Relaxed surfaces of OLaF2Tl (P4/nmm)

Miller indices refer to the conventional cell with roughly a = 4.1 Å, c = 11.0 Å. A slab's termination, or an adsorbate's site, needn't be the most stable one. Unless it was free, the lattice is the bulk crystal's, which may come from another functional.

A (001) slab (4 F, 2 La, 2 O and 2 Tl atoms), relaxed in r2SCAN+rVV10:
10
Lattice="4.0817 0 0 0 4.0817 0 0 0 24.3165" pbc="T T F"
Tl 0 2.041 7.82
F 0 0 9.268
F 2.041 2.041 9.268
La 2.041 0 10.909
O 0 0 12.158
O 2.041 2.041 12.158
La 0 2.041 13.408
F 0 0 15.048
F 2.041 2.041 15.048
Tl 2.041 0 16.497

A (001) slab (8 F, 4 La, 4 O and 4 Tl atoms), relaxed in r2SCAN+rVV10 with the first 12 atoms held:
20
Lattice="4.0817 0 0 0 4.0817 0 0 0 35.3607" pbc="T T F"
O 0 0 12.158
O 2.041 2.041 12.158
La 0 2.041 13.4
F 0 0 15.036
F 2.041 2.041 15.036
Tl 2.041 0 16.496
Tl 0 2.041 18.864
F 0 0 20.325
F 2.041 2.041 20.325
La 2.041 0 21.961
O 0 0 23.202
O 2.041 2.041 23.202
Tl 0 2.041 7.82
F 0 0 9.268
F 2.041 2.041 9.268
La 2.041 0 10.909
La 0 2.041 24.452
F 0 0 26.092
F 2.041 2.041 26.092
Tl 2.041 0 27.541
